Relaxed structures from a DFT study of H2S adsorbed on α-quartz SiO2(10-10) with 7.6 vicinal silanols per nm²

They can include metastable forms and reference structures, such as a clean host or a free molecule. Learned potentials proposed many of the starting structures, and made any amorphous part.

A slab (H22O70SSi30), relaxed in r2SCAN+rVV10 with the first 50 atoms held:
123
Lattice="11.1211 0 0 0.9374 11.7659 0 0 0 26" pbc="T T F"
O 2.27 1.44 5
O 9.13 3.794 5
O 4.869 6.147 5
O 11.729 8.5 5
O 7.468 10.853 5
H 1.326 1.627 5.058
H 8.186 3.98 5.058
H 3.925 6.333 5.058
H 10.785 8.686 5.058
H 6.524 11.04 5.058
H 9.507 0.821 5.15
H 5.245 3.174 5.15
H 0.985 5.527 5.15
H 7.845 7.88 5.15
H 3.584 10.234 5.15
O 10.154 1.363 5.607
O 5.894 3.716 5.607
O 1.633 6.069 5.607
O 8.493 8.422 5.607
O 4.232 10.776 5.607
Si 2.844 0.477 6.166
Si 9.704 2.83 6.166
Si 5.443 5.183 6.166
Si 1.182 7.536 6.166
Si 8.042 9.889 6.166
O 4.239 1.069 6.729
O 11.099 3.422 6.729
O 6.838 5.776 6.729
O 2.577 8.129 6.729
O 9.437 10.482 6.729
O 1.736 0.404 7.335
O 8.596 2.757 7.335
O 4.335 5.111 7.335
O 11.195 7.464 7.335
O 6.935 9.817 7.335
O 6.589 1.14 7.897
O 2.328 3.493 7.897
O 9.188 5.846 7.897
O 4.928 8.199 7.897
O 11.788 10.553 7.897
Si 5.005 1.33 8.123
Si 0.744 3.684 8.123
Si 7.604 6.037 8.123
Si 3.343 8.39 8.123
Si 10.203 10.743 8.123
Si 8.002 1.723 8.425
Si 3.741 4.076 8.425
Si 10.601 6.429 8.425
Si 6.34 8.782 8.425
Si 2.079 11.135 8.425
O 9.007 0.483 8.653
O 4.744 2.836 8.65
O 0.482 5.188 8.653
O 7.343 7.542 8.652
O 3.082 9.896 8.65
O 4.46 0.287 9.234
O 11.32 2.634 9.218
O 7.053 4.99 9.223
O 2.792 7.341 9.217
O 9.62 9.689 9.197
O 0.951 0.153 9.819
O 7.805 2.509 9.818
O 3.544 4.863 9.817
O 10.388 7.212 9.816
O 6.131 9.565 9.818
Si 0.647 1.631 10.395
Si 7.475 3.979 10.403
Si 3.203 6.333 10.403
Si 10.031 8.682 10.386
Si 5.825 11.037 10.416
O 1.993 2.196 11.101
O 8.802 4.545 11.14
O 11.347 9.278 11.106
O 7.18 11.594 11.11
O 4.519 6.894 11.159
O 10.543 1.544 11.435
O 6.22 3.86 11.414
O 1.93 6.212 11.388
O 8.778 8.551 11.392
O 4.605 10.928 11.465
O 2.617 9.307 12.211
O 9.537 11.728 12.285
O 4.305 2.288 12.409
O 11.15 4.652 12.401
O 6.864 7.005 12.402
Si 7.014 0.191 12.479
Si 2.719 2.558 12.495
Si 9.561 4.9 12.521
Si 5.275 7.243 12.543
Si 1.052 9.593 12.452
Si 10.042 0.602 12.653
Si 5.764 2.95 12.672
Si 1.484 5.323 12.665
Si 8.32 7.67 12.675
Si 4.028 9.996 12.665
O 6.812 1.743 12.875
O 2.534 4.114 12.86
O 9.357 6.452 12.893
O 5.052 8.783 12.948
O 0.889 11.146 12.861
O 2.118 1.635 13.71
O 9.013 3.937 13.725
O 4.744 6.253 13.736
O 11.646 8.637 13.673
O 7.402 11.014 13.687
H 3.507 11.733 13.949
O 10.126 1.462 14.021
H 1.184 1.735 13.957
H 9.701 2.344 14.015
O 5.891 3.826 14.03
H 8.08 4.004 13.984
H 5.46 4.71 14.028
O 1.637 6.204 14.01
H 3.813 6.313 14.006
H 1.22 7.091 14.007
O 8.459 8.567 14.008
H 10.724 8.715 13.962
H 8.033 9.451 14.001
O 3.883 10.836 14.025
H 6.928 11.467 14.42
H 3.941 1.188 15.371
H 5.599 2.126 15.718
S 5.071 0.934 16.05

A slab (H22O70SSi30), relaxed in r2SCAN+rVV10 with the first 50 atoms held:
123
Lattice="11.1211 0 0 0.9374 11.7659 0 0 0 26" pbc="T T F"
O 2.27 1.44 5
O 9.13 3.794 5
O 4.869 6.147 5
O 11.729 8.5 5
O 7.468 10.853 5
H 1.326 1.627 5.058
H 8.186 3.98 5.058
H 3.925 6.333 5.058
H 10.785 8.686 5.058
H 6.524 11.04 5.058
H 9.507 0.821 5.15
H 5.245 3.174 5.15
H 0.985 5.527 5.15
H 7.845 7.88 5.15
H 3.584 10.234 5.15
O 10.154 1.363 5.607
O 5.894 3.716 5.607
O 1.633 6.069 5.607
O 8.493 8.422 5.607
O 4.232 10.776 5.607
Si 2.844 0.477 6.166
Si 9.704 2.83 6.166
Si 5.443 5.183 6.166
Si 1.182 7.536 6.166
Si 8.042 9.889 6.166
O 4.239 1.069 6.729
O 11.099 3.422 6.729
O 6.838 5.776 6.729
O 2.577 8.129 6.729
O 9.437 10.482 6.729
O 1.736 0.404 7.335
O 8.596 2.757 7.335
O 4.335 5.111 7.335
O 11.195 7.464 7.335
O 6.935 9.817 7.335
O 6.589 1.14 7.897
O 2.328 3.493 7.897
O 9.188 5.846 7.897
O 4.928 8.199 7.897
O 11.788 10.553 7.897
Si 5.005 1.33 8.123
Si 0.744 3.684 8.123
Si 7.604 6.037 8.123
Si 3.343 8.39 8.123
Si 10.203 10.743 8.123
Si 8.002 1.723 8.425
Si 3.741 4.076 8.425
Si 10.601 6.429 8.425
Si 6.34 8.782 8.425
Si 2.079 11.135 8.425
O 9.007 0.483 8.653
O 4.744 2.836 8.65
O 0.482 5.188 8.653
O 7.343 7.542 8.652
O 3.082 9.896 8.65
O 4.458 0.287 9.233
O 11.316 2.631 9.213
O 7.054 4.991 9.225
O 2.794 7.342 9.219
O 9.62 9.688 9.198
O 0.951 0.153 9.82
O 7.803 2.507 9.819
O 3.55 4.866 9.817
O 10.388 7.211 9.815
O 6.129 9.564 9.818
Si 0.657 1.636 10.389
Si 7.478 3.978 10.404
Si 3.207 6.335 10.405
Si 10.029 8.681 10.386
Si 5.823 11.036 10.415
O 2.012 2.209 11.07
O 8.809 4.54 11.136
O 11.344 9.275 11.109
O 7.176 11.591 11.11
O 4.518 6.901 11.167
O 10.57 1.557 11.448
O 6.229 3.861 11.424
O 1.931 6.211 11.386
O 8.775 8.547 11.39
O 4.601 10.926 11.464
O 2.613 9.309 12.219
O 9.547 11.748 12.248
O 4.308 2.277 12.395
O 11.154 4.648 12.403
O 6.86 7.015 12.417
Si 7.025 0.192 12.468
Si 2.723 2.557 12.477
Si 9.564 4.894 12.519
Si 1.046 9.591 12.457
Si 5.271 7.249 12.555
Si 10.048 0.608 12.65
Si 5.761 2.944 12.674
Si 1.489 5.319 12.663
Si 8.324 7.668 12.677
Si 4.022 10.001 12.667
O 6.809 1.737 12.883
O 2.54 4.11 12.852
O 9.357 6.446 12.889
O 12.004 11.143 12.865
O 5.045 8.79 12.964
O 2.103 1.627 13.674
O 9.014 3.933 13.724
O 4.736 6.259 13.744
O 11.642 8.632 13.676
O 7.438 11 13.676
H 1.177 1.749 13.939
H 3.49 11.76 13.919
O 10.114 1.456 14.025
H 9.689 2.338 14.021
O 5.86 3.811 14.039
H 8.087 4.005 13.994
H 5.436 4.696 14.034
O 1.643 6.199 14.009
H 3.804 6.317 14.008
H 1.222 7.085 14.007
O 8.485 8.565 14.008
H 10.717 8.703 13.96
H 8.071 9.457 13.99
O 3.867 10.861 14.018
H 7.064 11.45 14.469
H 4.953 1.834 15.52
H 4.072 0.092 15.634
S 5.164 0.674 16.168

A slab (H22O70SSi30), relaxed in r2SCAN+rVV10 with the first 50 atoms held:
123
Lattice="11.1211 0 0 0.9374 11.7659 0 0 0 26" pbc="T T F"
O 2.27 1.44 5
O 9.13 3.794 5
O 4.869 6.147 5
O 11.729 8.5 5
O 7.468 10.853 5
H 1.326 1.627 5.058
H 8.186 3.98 5.058
H 3.925 6.333 5.058
H 10.785 8.686 5.058
H 6.524 11.04 5.058
H 9.507 0.821 5.15
H 5.245 3.174 5.15
H 0.985 5.527 5.15
H 7.845 7.88 5.15
H 3.584 10.234 5.15
O 10.154 1.363 5.607
O 5.894 3.716 5.607
O 1.633 6.069 5.607
O 8.493 8.422 5.607
O 4.232 10.776 5.607
Si 2.844 0.477 6.166
Si 9.704 2.83 6.166
Si 5.443 5.183 6.166
Si 1.182 7.536 6.166
Si 8.042 9.889 6.166
O 4.239 1.069 6.729
O 11.099 3.422 6.729
O 6.838 5.776 6.729
O 2.577 8.129 6.729
O 9.437 10.482 6.729
O 1.736 0.404 7.335
O 8.596 2.757 7.335
O 4.335 5.111 7.335
O 11.195 7.464 7.335
O 6.935 9.817 7.335
O 6.589 1.14 7.897
O 2.328 3.493 7.897
O 9.188 5.846 7.897
O 4.928 8.199 7.897
O 11.788 10.553 7.897
Si 5.005 1.33 8.123
Si 0.744 3.684 8.123
Si 7.604 6.037 8.123
Si 3.343 8.39 8.123
Si 10.203 10.743 8.123
Si 8.002 1.723 8.425
Si 3.741 4.076 8.425
Si 10.601 6.429 8.425
Si 6.34 8.782 8.425
Si 2.079 11.135 8.425
O 9.005 0.483 8.651
O 4.743 2.834 8.653
O 0.482 5.189 8.652
O 7.344 7.543 8.65
O 3.084 9.896 8.653
O 4.455 0.278 9.212
O 11.316 2.638 9.225
O 7.054 4.989 9.218
O 2.761 7.336 9.198
O 9.658 9.7 9.234
O 0.943 0.154 9.819
O 7.811 2.513 9.817
O 3.528 4.859 9.815
O 10.39 7.21 9.818
O 6.149 9.566 9.819
Si 0.619 1.625 10.404
Si 7.467 3.982 10.405
Si 3.171 6.328 10.386
Si 10.084 8.682 10.416
Si 5.854 11.048 10.39
O 1.951 2.187 11.135
O 4.487 6.921 11.109
O 11.438 9.235 11.111
O 7.207 11.622 11.072
O 8.78 4.548 11.166
O 10.492 1.509 11.425
O 6.193 3.859 11.387
O 1.917 6.196 11.391
O 4.645 10.969 11.447
O 8.862 8.573 11.463
O 6.876 6.955 12.222
O 2.687 9.392 12.252
O 4.295 2.295 12.404
O 11.123 4.66 12.414
O 9.506 11.69 12.39
Si 6.984 0.204 12.477
Si 2.706 2.542 12.518
Si 5.309 7.238 12.458
Si 1.102 9.604 12.47
Si 9.534 4.895 12.553
Si 10.022 0.59 12.672
Si 5.751 2.967 12.663
Si 1.465 5.315 12.677
Si 8.286 7.648 12.668
Si 4.125 10.02 12.651
O 6.803 1.757 12.852
O 2.498 4.093 12.888
O 5.145 8.79 12.865
O 12.007 11.15 12.881
O 9.309 6.436 12.963
O 2.155 1.58 13.723
O 9 3.904 13.742
O 4.782 6.279 13.676
O 11.696 8.649 13.679
O 7.304 11.041 13.676
H 7.756 9.405 13.921
H 6.378 11.162 13.94
O 10.118 1.454 14.039
H 1.227 1.653 13.992
H 9.695 2.341 14.033
O 5.905 3.846 14.01
H 8.068 3.963 14.007
H 5.485 4.732 14.009
O 1.621 6.211 14.008
H 3.858 6.35 13.96
H 1.206 7.102 13.991
O 8.135 8.508 14.02
O 4.192 10.869 14.025
H 3.768 11.751 14.021
H 11.327 9.103 14.472
H 10.295 11.343 15.539
H 9.269 9.679 15.633
S 10.407 10.159 16.169

A slab (H22O70SSi30), relaxed in r2SCAN+rVV10 with the first 50 atoms held:
123
Lattice="11.1211 0 0 0.9374 11.7659 0 0 0 26" pbc="T T F"
O 2.27 1.44 5
O 9.13 3.794 5
O 4.869 6.147 5
O 11.729 8.5 5
O 7.468 10.853 5
H 1.326 1.627 5.058
H 8.186 3.98 5.058
H 3.925 6.333 5.058
H 10.785 8.686 5.058
H 6.524 11.04 5.058
H 9.507 0.821 5.15
H 5.245 3.174 5.15
H 0.985 5.527 5.15
H 7.845 7.88 5.15
H 3.584 10.234 5.15
O 10.154 1.363 5.607
O 5.894 3.716 5.607
O 1.633 6.069 5.607
O 8.493 8.422 5.607
O 4.232 10.776 5.607
Si 2.844 0.477 6.166
Si 9.704 2.83 6.166
Si 5.443 5.183 6.166
Si 1.182 7.536 6.166
Si 8.042 9.889 6.166
O 4.239 1.069 6.729
O 11.099 3.422 6.729
O 6.838 5.776 6.729
O 2.577 8.129 6.729
O 9.437 10.482 6.729
O 1.736 0.404 7.335
O 8.596 2.757 7.335
O 4.335 5.111 7.335
O 11.195 7.464 7.335
O 6.935 9.817 7.335
O 6.589 1.14 7.897
O 2.328 3.493 7.897
O 9.188 5.846 7.897
O 4.928 8.199 7.897
O 11.788 10.553 7.897
Si 5.005 1.33 8.123
Si 0.744 3.684 8.123
Si 7.604 6.037 8.123
Si 3.343 8.39 8.123
Si 10.203 10.743 8.123
Si 8.002 1.723 8.425
Si 3.741 4.076 8.425
Si 10.601 6.429 8.425
Si 6.34 8.782 8.425
Si 2.079 11.135 8.425
O 4.744 2.836 8.65
O 9.007 0.483 8.653
O 0.482 5.188 8.653
O 7.343 7.542 8.653
O 3.082 9.896 8.65
O 4.455 0.286 9.231
O 11.325 2.633 9.218
O 7.053 4.99 9.223
O 2.793 7.343 9.219
O 9.618 9.688 9.196
O 0.954 0.153 9.82
O 7.807 2.507 9.818
O 3.548 4.867 9.816
O 10.387 7.212 9.815
O 6.127 9.565 9.818
Si 0.669 1.637 10.394
Si 7.47 3.975 10.403
Si 3.2 6.333 10.406
Si 10.026 8.681 10.385
Si 5.821 11.037 10.413
O 2.026 2.203 11.079
O 8.796 4.54 11.143
O 11.339 9.277 11.108
O 7.174 11.597 11.105
O 4.509 6.901 11.172
O 6.213 3.848 11.408
O 1.923 6.206 11.384
O 8.772 8.546 11.39
O 10.581 1.562 11.452
O 4.6 10.929 11.465
O 2.608 9.308 12.213
O 9.55 11.748 12.232
O 4.312 2.288 12.433
O 11.143 4.646 12.406
O 6.855 7.018 12.417
Si 7.03 0.198 12.459
Si 2.725 2.557 12.492
Si 9.553 4.891 12.525
Si 1.041 9.593 12.455
Si 10.047 0.61 12.647
Si 5.265 7.25 12.557
Si 5.772 2.952 12.685
Si 1.478 5.318 12.663
Si 8.32 7.667 12.677
Si 4.016 10.001 12.661
O 6.817 1.739 12.879
O 2.529 4.11 12.86
O 9.351 6.445 12.892
O 12.002 11.144 12.866
O 5.04 8.792 12.964
O 2.099 1.622 13.682
O 9.002 3.934 13.73
O 11.637 8.635 13.675
O 7.452 11.001 13.667
O 4.736 6.264 13.752
H 1.174 1.747 13.946
H 3.491 11.762 13.925
O 10.097 1.453 14.025
H 9.673 2.336 14.02
O 5.929 3.841 14.027
H 8.066 3.996 13.986
H 5.483 4.714 14.037
O 1.632 6.203 14.006
H 3.8 6.306 14.007
H 1.214 7.089 14.001
O 8.481 8.567 14.007
H 10.709 8.7 13.951
H 8.076 9.463 13.977
O 3.855 10.856 14.016
H 7.041 11.437 14.449
H 5.012 11.488 15.687
S 5.043 0.536 16.157
H 6.443 11.366 17.002
